Relaxed structures from a DFT study of Ti at the coincidence interface of Mo(110) with Ta-terminated WC-type TaN(0001)

They can include metastable forms and reference structures, such as a clean host or a free molecule. Learned potentials proposed many of the starting structures, and made any amorphous part.

A periodic cell (Mo89N42Ta56Ti), relaxed in r2SCAN with the first 43 atoms held:
188
Lattice="0 7.7175 0 -13.6428 0 0 -0.8689 -1.413 24.5561" pbc="T T T"
Mo -1.758 2.197 0.004
N -2.921 0.584 20.647
N -0.978 2.755 20.648
N -3.889 3.339 20.65
N -1.952 5.534 20.647
N -7.773 -1.166 20.66
N -10.701 -0.664 20.681
N -13.643 -0.034 20.654
N -5.828 1.098 20.654
N -8.746 1.564 20.668
N -11.68 2.104 20.679
N -6.8 3.826 20.656
N -9.723 4.302 20.677
N -12.662 4.89 20.669
N -4.857 6.083 20.653
Ta -3.247 -0.994 22.13
Ta -6.16 -0.54 22.134
Ta -9.056 -0.163 22.14
Ta -11.999 0.39 22.127
Ta -1.297 1.133 22.113
Ta -4.219 1.757 22.135
Ta -7.124 2.152 22.134
Ta -10.029 2.562 22.143
Ta -12.984 3.204 22.12
Ta -2.275 3.939 22.121
Ta -5.192 4.478 22.135
Ta -8.088 4.849 22.136
Ta -11.01 5.319 22.138
Ta -13.963 6.031 22.116
Mo -5.319 0.777 24.472
Mo -13.533 0.854 24.507
Mo -8.064 0.914 24.455
Mo -10.793 0.975 24.521
Mo -3.522 3.332 24.538
Mo -14.448 3.413 24.513
Mo -6.231 3.389 24.458
Mo -11.696 3.512 24.545
Mo -8.98 3.528 24.464
Mo -4.416 5.9 24.501
Mo -12.614 6.034 24.532
Mo -7.147 6.01 24.453
Mo -1.721 5.962 24.546
Mo -9.89 6.125 24.488
Mo -8.099 1.011 2.144
Mo -5.385 0.981 2.137
Mo -6.289 3.564 2.131
Mo -7.196 6.148 2.138
Mo -13.56 0.983 2.214
Mo -10.833 1.014 2.185
Mo -2.657 0.965 2.179
Mo -3.572 3.54 2.165
Mo -0.826 3.545 2.204
Mo -11.746 3.581 2.199
Mo -9.007 3.586 2.159
Mo -12.655 6.141 2.217
Mo -4.478 6.119 2.152
Mo -1.74 6.11 2.188
Mo -9.918 6.161 2.169
Mo -12.647 2.278 4.414
Mo -9.914 2.286 4.399
Mo -7.2 2.282 4.384
Mo -4.48 2.27 4.383
Mo -1.752 2.273 4.403
Mo -5.389 4.847 4.383
Mo -2.659 4.84 4.4
Mo -13.564 4.85 4.411
Mo -10.822 4.854 4.408
Mo -8.102 4.858 4.387
Mo -11.733 7.424 4.41
Mo -9.011 7.431 4.4
Mo -6.295 7.424 4.382
Mo -3.572 7.411 4.387
Mo -0.838 7.422 4.41
Mo -13.561 0.992 6.622
Mo -10.827 0.995 6.649
Mo -8.104 0.992 6.645
Mo -5.387 0.982 6.633
Mo -2.66 0.99 6.622
Mo -11.731 3.566 6.633
Mo -9.014 3.567 6.648
Mo -6.291 3.556 6.638
Mo -3.572 3.559 6.622
Mo -0.827 3.565 6.629
Mo -12.643 6.139 6.627
Mo -9.914 6.141 6.641
Mo -7.199 6.134 6.643
Mo -4.479 6.128 6.626
Mo -1.75 6.138 6.62
Mo -11.733 -0.255 8.842
Mo -3.56 -0.322 8.842
Mo -0.82 -0.303 8.828
Mo -12.657 2.301 8.845
Mo -1.742 2.26 8.814
Mo -2.648 4.823 8.83
Mo -13.57 4.859 8.819
Mo -9.005 -0.278 8.89
Mo -6.291 -0.314 8.879
Mo -4.476 2.246 8.852
Mo -9.906 2.297 8.88
Mo -7.195 2.271 8.892
Mo -8.095 4.847 8.888
Mo -5.387 4.828 8.865
Mo -10.831 4.88 8.884
Mo -2.665 0.935 11.035
Mo -3.574 3.465 11.026
Mo -5.364 0.879 11.097
Mo -13.567 1.021 11.07
Mo -8.09 1.007 11.133
Mo -10.841 1.105 11.084
Mo -6.266 3.486 11.12
Mo -11.725 3.641 11.056
Mo -9.012 3.621 11.127
Mo -0.825 3.56 11.081
Mo -4.465 6.022 11.06
Mo -7.188 6.099 11.129
Mo -1.768 6.112 11.079
Ti -12.613 6.18 11.055
Mo -9.902 6.225 11.104
Ta -11.008 5.315 13.443
Ta -6.169 -0.502 13.458
Ta -9.06 -0.127 13.453
Ta -11.99 0.378 13.453
Ta -1.299 1.093 13.476
Ta -4.226 1.771 13.46
Ta -7.131 2.194 13.461
Ta -10.027 2.58 13.452
Ta -12.991 3.185 13.47
Ta -2.282 3.908 13.472
Ta -5.199 4.506 13.457
Ta -8.093 4.883 13.459
Ta -13.991 5.987 13.475
Ta -3.263 6.719 13.467
N -10.702 -0.661 14.909
N -13.641 -0.051 14.924
N -2.929 0.581 14.944
N -5.832 1.112 14.941
N -8.747 1.579 14.932
N -11.68 2.097 14.907
N -0.979 2.739 14.938
N -3.896 3.342 14.946
N -6.802 3.841 14.941
N -9.724 4.315 14.919
N -12.659 4.871 14.921
N -1.953 5.526 14.942
N -4.863 6.091 14.943
N -7.775 6.568 14.935
Ta -9.086 -0.065 16.35
Ta -12.01 0.479 16.345
Ta -10.06 2.682 16.348
Ta -11.035 5.435 16.345
Ta -6.165 -0.566 16.355
Ta -1.293 1.08 16.353
Ta -4.218 1.657 16.355
Ta -7.137 2.174 16.355
Ta -12.984 3.249 16.35
Ta -2.268 3.851 16.356
Ta -5.191 4.408 16.356
Ta -8.112 4.912 16.353
Ta -13.958 6.022 16.351
Ta -3.244 6.616 16.356
N -10.709 -0.623 17.794
N -13.633 -0.04 17.792
N -2.915 0.549 17.795
N -5.836 1.085 17.798
N -8.759 1.593 17.797
N -11.683 2.139 17.794
N -0.966 2.732 17.794
N -3.89 3.307 17.797
N -6.81 3.827 17.798
N -9.734 4.341 17.796
N -12.658 4.907 17.793
N -1.94 5.502 17.795
N -4.863 6.058 17.797
N -7.785 6.568 17.797
Ta -3.242 -1.1 19.237
Ta -6.162 -0.572 19.24
Ta -9.085 -0.07 19.243
Ta -12.008 0.483 19.24
Ta -1.292 1.085 19.234
Ta -4.216 1.655 19.239
Ta -7.136 2.167 19.241
Ta -10.06 2.678 19.244
Ta -12.983 3.255 19.239
Ta -2.267 3.854 19.235
Ta -5.189 4.403 19.24
Ta -8.11 4.905 19.242
Ta -11.034 5.435 19.243
Ta -13.959 6.029 19.236

A periodic cell (Mo89N42Ta56Ti), relaxed in r2SCAN with the first 43 atoms held:
188
Lattice="0 7.7175 0 -13.6428 0 0 -0.8689 -1.413 24.5561" pbc="T T T"
Mo -1.758 2.197 0.004
N -2.921 0.584 20.647
N -0.978 2.755 20.648
N -3.889 3.339 20.65
N -1.952 5.534 20.647
N -7.773 -1.166 20.66
N -10.701 -0.664 20.681
N -13.643 -0.034 20.654
N -5.828 1.098 20.654
N -8.746 1.564 20.668
N -11.68 2.104 20.679
N -6.8 3.826 20.656
N -9.723 4.302 20.677
N -12.662 4.89 20.669
N -4.857 6.083 20.653
Ta -3.247 -0.994 22.13
Ta -6.16 -0.54 22.134
Ta -9.056 -0.163 22.14
Ta -11.999 0.39 22.127
Ta -1.297 1.133 22.113
Ta -4.219 1.757 22.135
Ta -7.124 2.152 22.134
Ta -10.029 2.562 22.143
Ta -12.984 3.204 22.12
Ta -2.275 3.939 22.121
Ta -5.192 4.478 22.135
Ta -8.088 4.849 22.136
Ta -11.01 5.319 22.138
Ta -13.963 6.031 22.116
Mo -5.319 0.777 24.472
Mo -13.533 0.854 24.507
Mo -8.064 0.914 24.455
Mo -10.793 0.975 24.521
Mo -3.522 3.332 24.538
Mo -14.448 3.413 24.513
Mo -6.231 3.389 24.458
Mo -11.696 3.512 24.545
Mo -8.98 3.528 24.464
Mo -4.416 5.9 24.501
Mo -12.614 6.034 24.532
Mo -7.147 6.01 24.453
Mo -1.721 5.962 24.546
Mo -9.89 6.125 24.488
Mo -8.101 1.014 2.145
Mo -5.388 0.984 2.137
Mo -6.291 3.568 2.131
Mo -7.199 6.151 2.138
Mo -13.564 0.986 2.214
Mo -10.835 1.016 2.188
Mo -2.66 0.967 2.179
Mo -3.574 3.542 2.166
Mo -0.827 3.548 2.204
Mo -11.749 3.582 2.203
Mo -9.009 3.589 2.159
Mo -12.658 6.144 2.216
Mo -4.482 6.121 2.15
Mo -1.744 6.113 2.187
Mo -9.921 6.163 2.171
Mo -12.65 2.287 4.415
Mo -9.918 2.288 4.403
Mo -7.208 2.284 4.386
Mo -4.486 2.274 4.383
Mo -1.755 2.28 4.405
Mo -2.665 4.846 4.396
Mo -13.571 4.858 4.408
Mo -10.827 4.859 4.406
Mo -8.108 4.859 4.389
Mo -5.396 4.851 4.383
Mo -11.74 7.431 4.408
Mo -9.016 7.433 4.404
Mo -6.301 7.427 4.385
Mo -3.578 7.418 4.387
Mo -0.84 7.429 4.41
Mo -13.567 0.995 6.621
Mo -10.833 1.007 6.641
Mo -8.11 1.002 6.646
Mo -5.395 0.991 6.634
Mo -2.67 0.994 6.62
Mo -11.744 3.569 6.624
Mo -6.3 3.562 6.636
Mo -3.581 3.568 6.621
Mo -0.837 3.566 6.621
Mo -12.644 6.142 6.635
Mo -7.208 6.146 6.645
Mo -4.487 6.131 6.627
Mo -1.759 6.146 6.616
Mo -9.92 6.159 6.634
Mo -9.024 3.581 6.656
Mo -3.573 -0.317 8.842
Mo -0.84 -0.285 8.813
Mo -12.655 2.311 8.846
Mo -4.483 2.262 8.849
Mo -1.748 2.269 8.814
Mo -2.648 4.837 8.829
Mo -13.593 4.874 8.824
Mo -9.028 -0.275 8.897
Mo -6.299 -0.297 8.877
Mo -11.756 -0.245 8.859
Mo -9.916 2.296 8.887
Mo -7.206 2.276 8.896
Mo -5.405 4.835 8.864
Ti -10.839 4.884 8.879
Mo -8.096 4.862 8.897
Mo -2.674 0.944 11.031
Mo -3.581 3.487 11.025
Mo -12.636 6.203 11.034
Mo -5.369 0.896 11.095
Mo -13.576 1.012 11.066
Mo -8.098 1.016 11.135
Mo -10.846 1.125 11.094
Mo -6.271 3.492 11.124
Mo -9.027 3.643 11.126
Mo -0.847 3.563 11.083
Mo -11.756 3.681 11.072
Mo -4.475 6.035 11.054
Mo -7.189 6.114 11.129
Mo -1.764 6.121 11.072
Mo -9.937 6.257 11.126
Ta -6.165 -0.5 13.458
Ta -9.057 -0.13 13.454
Ta -11.987 0.362 13.454
Ta -1.297 1.088 13.474
Ta -4.221 1.766 13.458
Ta -7.132 2.197 13.46
Ta -10.023 2.584 13.452
Ta -12.971 3.155 13.464
Ta -2.271 3.904 13.474
Ta -5.193 4.507 13.457
Ta -8.093 4.89 13.461
Ta -11 5.318 13.451
Ta -13.959 5.977 13.467
Ta -3.251 6.707 13.466
N -10.695 -0.664 14.914
N -13.636 -0.06 14.924
N -2.924 0.577 14.943
N -5.828 1.112 14.94
N -8.744 1.58 14.934
N -11.672 2.092 14.91
N -0.972 2.734 14.937
N -3.891 3.34 14.944
N -6.798 3.842 14.941
N -9.718 4.312 14.923
N -12.652 4.865 14.912
N -1.949 5.52 14.941
N -4.859 6.09 14.942
N -7.771 6.568 14.938
Ta -12.006 0.476 16.347
Ta -10.056 2.679 16.35
Ta -12.98 3.245 16.349
Ta -11.032 5.432 16.347
Ta -13.956 6.019 16.349
Ta -6.16 -0.566 16.354
Ta -9.082 -0.066 16.351
Ta -1.289 1.077 16.352
Ta -4.214 1.655 16.354
Ta -7.134 2.174 16.355
Ta -2.265 3.849 16.355
Ta -5.187 4.406 16.355
Ta -8.107 4.912 16.354
Ta -3.239 6.614 16.355
N -10.706 -0.624 17.795
N -13.631 -0.043 17.792
N -2.913 0.547 17.795
N -5.834 1.085 17.798
N -8.756 1.592 17.798
N -11.68 2.137 17.794
N -0.963 2.73 17.793
N -3.887 3.305 17.796
N -6.807 3.826 17.798
N -9.732 4.339 17.797
N -12.656 4.904 17.793
N -1.938 5.5 17.794
N -4.86 6.057 17.797
N -7.781 6.567 17.798
Ta -3.24 -1.101 19.237
Ta -6.161 -0.572 19.24
Ta -9.084 -0.071 19.243
Ta -12.007 0.482 19.24
Ta -1.291 1.084 19.233
Ta -4.214 1.654 19.238
Ta -7.135 2.167 19.241
Ta -10.058 2.677 19.245
Ta -12.982 3.254 19.238
Ta -2.266 3.853 19.235
Ta -5.188 4.403 19.239
Ta -8.109 4.905 19.242
Ta -11.033 5.434 19.243
Ta -13.958 6.028 19.235

A periodic cell (Mo89N42Ta56Ti), relaxed in r2SCAN with the first 43 atoms held:
188
Lattice="0 7.7175 0 -13.6428 0 0 -0.8689 -1.413 24.5561" pbc="T T T"
Mo -1.758 2.197 0.004
N -2.921 0.584 20.647
N -0.978 2.755 20.648
N -3.889 3.339 20.65
N -1.952 5.534 20.647
N -7.773 -1.166 20.66
N -10.701 -0.664 20.681
N -13.643 -0.034 20.654
N -5.828 1.098 20.654
N -8.746 1.564 20.668
N -11.68 2.104 20.679
N -6.8 3.826 20.656
N -9.723 4.302 20.677
N -12.662 4.89 20.669
N -4.857 6.083 20.653
Ta -3.247 -0.994 22.13
Ta -6.16 -0.54 22.134
Ta -9.056 -0.163 22.14
Ta -11.999 0.39 22.127
Ta -1.297 1.133 22.113
Ta -4.219 1.757 22.135
Ta -7.124 2.152 22.134
Ta -10.029 2.562 22.143
Ta -12.984 3.204 22.12
Ta -2.275 3.939 22.121
Ta -5.192 4.478 22.135
Ta -8.088 4.849 22.136
Ta -11.01 5.319 22.138
Ta -13.963 6.031 22.116
Mo -5.319 0.777 24.472
Mo -13.533 0.854 24.507
Mo -8.064 0.914 24.455
Mo -10.793 0.975 24.521
Mo -3.522 3.332 24.538
Mo -14.448 3.413 24.513
Mo -6.231 3.389 24.458
Mo -11.696 3.512 24.545
Mo -8.98 3.528 24.464
Mo -4.416 5.9 24.501
Mo -12.614 6.034 24.532
Mo -7.147 6.01 24.453
Mo -1.721 5.962 24.546
Mo -9.89 6.125 24.488
Mo -8.098 1.01 2.148
Mo -5.384 0.981 2.139
Mo -6.29 3.565 2.132
Mo -7.196 6.148 2.135
Mo -13.559 0.984 2.215
Mo -10.832 1.013 2.183
Mo -2.657 0.963 2.178
Mo -3.57 3.54 2.168
Mo -0.827 3.545 2.204
Mo -11.745 3.58 2.2
Mo -9.007 3.586 2.158
Mo -12.655 6.141 2.216
Mo -4.479 6.118 2.154
Mo -1.739 6.111 2.187
Mo -9.917 6.16 2.169
Mo -12.647 2.276 4.409
Mo -9.913 2.286 4.403
Mo -7.201 2.285 4.384
Mo -4.481 2.27 4.382
Mo -1.748 2.269 4.403
Mo -13.563 4.848 4.41
Mo -5.391 4.849 4.383
Mo -2.662 4.836 4.403
Mo -10.822 4.854 4.406
Mo -8.102 4.859 4.391
Mo -11.73 7.423 4.407
Mo -9.008 7.433 4.399
Mo -6.293 7.426 4.389
Mo -3.569 7.409 4.389
Mo -0.838 7.419 4.409
Mo -13.552 0.984 6.619
Mo -10.824 1.001 6.645
Mo -8.102 0.988 6.646
Mo -5.39 0.975 6.621
Mo -2.667 0.99 6.625
Mo -11.731 3.565 6.638
Mo -9.01 3.571 6.645
Mo -6.287 3.552 6.648
Mo -3.567 3.562 6.608
Mo -0.831 3.563 6.621
Mo -12.642 6.138 6.629
Mo -9.915 6.14 6.648
Mo -7.2 6.132 6.644
Mo -4.479 6.125 6.624
Mo -1.743 6.133 6.617
Mo -3.553 -0.344 8.839
Mo -0.832 -0.302 8.812
Mo -12.663 2.295 8.843
Mo -1.721 2.26 8.815
Mo -2.656 4.817 8.831
Mo -13.566 4.864 8.822
Mo -11.735 -0.271 8.86
Mo -9.006 -0.291 8.893
Mo -6.278 -0.312 8.883
Ti -4.47 2.241 8.852
Mo -9.9 2.293 8.885
Mo -7.21 2.266 8.893
Mo -5.39 4.829 8.868
Mo -10.823 4.866 8.871
Mo -8.099 4.853 8.902
Mo -2.681 0.931 11.019
Mo -3.558 3.459 11.044
Mo -11.736 3.652 11.05
Mo -12.646 6.186 11.042
Mo -5.364 0.865 11.107
Mo -13.561 0.993 11.07
Mo -8.093 0.995 11.133
Mo -10.834 1.102 11.083
Mo -6.257 3.47 11.117
Mo -0.836 3.546 11.082
Mo -9.015 3.621 11.133
Mo -4.461 6.012 11.066
Mo -7.183 6.091 11.132
Mo -1.748 6.107 11.064
Mo -9.928 6.227 11.115
Ta -11.009 5.322 13.449
Ta -6.17 -0.504 13.457
Ta -9.062 -0.131 13.454
Ta -11.995 0.375 13.457
Ta -1.306 1.11 13.47
Ta -4.23 1.776 13.456
Ta -7.135 2.192 13.46
Ta -10.032 2.583 13.45
Ta -12.986 3.176 13.467
Ta -2.281 3.926 13.473
Ta -5.203 4.507 13.457
Ta -8.097 4.884 13.458
Ta -13.966 5.999 13.471
Ta -3.258 6.72 13.465
N -10.702 -0.659 14.912
N -13.643 -0.047 14.926
N -2.928 0.585 14.943
N -5.833 1.114 14.94
N -8.75 1.58 14.931
N -11.681 2.1 14.909
N -0.98 2.746 14.938
N -3.895 3.346 14.943
N -6.804 3.843 14.94
N -9.725 4.314 14.921
N -12.66 4.877 14.915
N -1.955 5.53 14.943
N -4.863 6.094 14.942
N -7.777 6.569 14.937
Ta -12.011 0.482 16.347
Ta -10.061 2.683 16.349
Ta -12.985 3.252 16.349
Ta -11.036 5.437 16.347
Ta -6.165 -0.564 16.354
Ta -9.087 -0.064 16.351
Ta -1.294 1.084 16.352
Ta -4.219 1.66 16.354
Ta -7.138 2.175 16.354
Ta -2.269 3.855 16.355
Ta -5.192 4.41 16.354
Ta -8.112 4.914 16.353
Ta -13.961 6.027 16.351
Ta -3.244 6.62 16.355
N -10.709 -0.621 17.795
N -13.634 -0.038 17.793
N -2.916 0.551 17.795
N -5.837 1.086 17.797
N -8.76 1.594 17.798
N -11.684 2.141 17.794
N -0.966 2.735 17.794
N -3.891 3.308 17.796
N -6.81 3.828 17.798
N -9.735 4.342 17.797
N -12.659 4.908 17.793
N -1.941 5.504 17.795
N -4.864 6.059 17.797
N -7.785 6.569 17.798
Ta -3.242 -1.099 19.237
Ta -6.163 -0.571 19.24
Ta -9.085 -0.07 19.243
Ta -12.009 0.484 19.24
Ta -1.292 1.086 19.233
Ta -4.216 1.656 19.238
Ta -7.136 2.167 19.241
Ta -10.06 2.679 19.244
Ta -12.984 3.256 19.238
Ta -2.268 3.855 19.235
Ta -5.189 4.404 19.239
Ta -8.111 4.906 19.242
Ta -11.035 5.436 19.243
Ta -13.96 6.03 19.236

A slab (Mo90N42Ta56Ti), relaxed in r2SCAN with the first 43 atoms held:
189
Lattice="0 7.7175 0 -13.6428 0 0 0 0 35.09" pbc="T T F"
N -2.921 0.584 13.675
N -5.828 1.098 13.682
N -8.746 1.564 13.696
N -11.68 2.104 13.707
N -0.978 2.755 13.675
N -3.889 3.339 13.678
N -6.8 3.826 13.684
N -9.723 4.302 13.704
N -12.662 4.89 13.697
N -1.952 5.534 13.675
N -4.857 6.083 13.681
N -7.773 6.551 13.688
N -10.701 7.053 13.709
N 0 7.683 13.682
Ta -1.297 1.133 15.141
Ta -12.984 3.204 15.148
Ta -2.275 3.939 15.149
Ta -0.32 6.031 15.143
Ta -11.999 0.39 15.154
Ta -4.219 1.757 15.163
Ta -7.124 2.152 15.162
Ta -10.029 2.562 15.171
Ta -5.192 4.478 15.163
Ta -8.088 4.849 15.164
Ta -11.01 5.319 15.166
Ta -3.247 6.723 15.158
Ta -6.16 7.177 15.162
Ta -9.056 7.554 15.168
Mo -5.319 0.777 17.499
Mo -13.533 0.854 17.535
Mo -8.064 0.914 17.482
Mo -10.793 0.975 17.549
Mo -6.231 3.389 17.485
Mo -0.805 3.413 17.541
Mo -8.98 3.528 17.492
Mo -4.416 5.9 17.528
Mo -7.147 6.01 17.481
Mo -9.89 6.125 17.516
Mo -2.626 0.784 17.587
Mo -3.522 3.332 17.566
Mo -11.696 3.512 17.573
Mo -12.614 6.034 17.56
Mo -1.721 5.962 17.573
Ti -2.662 1.95 4.46
Ta -12.002 0.509 6.5
Ta -1.259 1.042 6.539
Ta -4.256 1.607 6.543
Ta -7.139 2.171 6.501
Ta -10.057 2.726 6.504
Ta -12.97 3.275 6.483
Ta -2.264 3.84 6.515
Ta -5.18 4.384 6.48
Ta -8.098 4.934 6.502
Ta -11.027 5.469 6.506
Ta -0.316 6.028 6.494
Ta -3.229 6.588 6.462
Ta -6.165 7.13 6.497
Ta -9.084 7.682 6.506
N -2.913 0.518 7.962
N -5.87 1.061 7.986
N -8.761 1.615 7.972
N -11.676 2.165 7.967
N -0.957 2.73 7.966
N -3.886 3.288 7.966
N -6.815 3.826 7.964
N -9.733 4.369 7.973
N -12.651 4.919 7.964
N -1.931 5.501 7.965
N -4.865 6.032 7.955
N -7.786 6.575 7.972
N -10.703 7.125 7.972
N -13.601 7.662 7.983
Ta -12.003 0.505 9.384
Ta -1.285 1.07 9.384
Ta -4.215 1.626 9.385
Ta -7.14 2.167 9.383
Ta -10.059 2.708 9.385
Ta -12.981 3.264 9.377
Ta -2.262 3.832 9.379
Ta -5.187 4.38 9.374
Ta -8.112 4.917 9.383
Ta -11.031 5.463 9.384
Ta -0.31 6.024 9.38
Ta -3.239 6.589 9.37
Ta -6.165 7.129 9.381
Ta -9.086 7.671 9.384
N -2.914 0.533 10.818
N -5.837 1.074 10.824
N -8.758 1.602 10.831
N -11.682 2.154 10.83
N -0.963 2.729 10.821
N -3.887 3.291 10.82
N -6.809 3.823 10.825
N -9.733 4.354 10.833
N -12.657 4.915 10.825
N -1.939 5.493 10.818
N -4.861 6.041 10.818
N -7.783 6.57 10.828
N -10.707 7.11 10.832
N -13.63 7.679 10.823
Ta -12.009 0.488 12.272
Ta -1.292 1.083 12.262
Ta -4.215 1.648 12.266
Ta -7.134 2.166 12.27
Ta -10.059 2.683 12.277
Ta -12.984 3.258 12.268
Ta -2.267 3.85 12.262
Ta -5.188 4.398 12.265
Ta -8.109 4.907 12.272
Ta -11.034 5.44 12.276
Ta -0.317 6.03 12.265
Ta -3.241 6.611 12.262
Ta -6.161 7.141 12.268
Ta -9.084 7.651 12.275
Mo -4.435 2.128 19.747
Mo -9.878 2.176 19.734
Mo -7.157 2.155 19.709
Mo -10.791 4.749 19.747
Mo -8.063 4.738 19.711
Mo -5.344 4.707 19.73
Mo -8.97 7.318 19.721
Mo -6.25 7.288 19.715
Mo -1.695 2.132 19.784
Mo -12.62 2.167 19.781
Mo -13.528 4.728 19.797
Mo -2.607 4.698 19.769
Mo -11.707 7.32 19.761
Mo -3.523 7.27 19.759
Mo -0.789 7.288 19.798
Mo -13.521 0.867 21.991
Mo -10.789 0.875 21.975
Mo -8.068 0.871 21.955
Mo -5.346 0.858 21.962
Mo -2.619 0.862 21.989
Mo -11.696 3.444 21.983
Mo -8.975 3.447 21.959
Mo -6.254 3.435 21.956
Mo -3.528 3.429 21.981
Mo -0.794 3.439 21.993
Mo -12.606 6.013 21.989
Mo -9.882 6.022 21.966
Mo -7.162 6.012 21.954
Mo -4.437 6.001 21.971
Mo -1.708 6.01 21.993
Mo -12.612 2.154 24.214
Mo -9.882 2.155 24.203
Mo -7.157 2.156 24.198
Mo -4.433 2.157 24.204
Mo -1.701 2.155 24.215
Mo -13.522 4.727 24.214
Mo -10.792 4.727 24.209
Mo -8.064 4.729 24.198
Mo -5.342 4.729 24.201
Mo -2.612 4.727 24.213
Mo -11.702 7.3 24.212
Mo -8.973 7.301 24.199
Mo -6.25 7.301 24.199
Mo -3.523 7.301 24.209
Mo -0.79 7.299 24.215
Mo -10.79 0.868 26.448
Mo -8.066 0.869 26.441
Mo -5.342 0.868 26.443
Mo -2.615 0.869 26.449
Mo -11.7 3.441 26.45
Mo -8.973 3.442 26.443
Mo -6.25 3.441 26.441
Mo -3.525 3.441 26.448
Mo -9.881 6.014 26.445
Mo -7.158 6.014 26.44
Mo -4.434 6.013 26.445
Mo -13.523 0.868 26.453
Mo -0.791 3.441 26.452
Mo -12.611 6.013 26.452
Mo -1.703 6.014 26.451
Mo -12.613 2.153 28.574
Mo -9.882 2.151 28.573
Mo -7.157 2.155 28.57
Mo -4.43 2.161 28.573
Mo -1.701 2.159 28.575
Mo -13.524 4.727 28.575
Mo -10.791 4.724 28.573
Mo -8.065 4.726 28.571
Mo -5.339 4.732 28.572
Mo -2.611 4.733 28.575
Mo -11.702 7.297 28.574
Mo -8.973 7.297 28.572
Mo -6.248 7.303 28.571
Mo -3.521 7.306 28.574
Mo -0.791 7.302 28.575
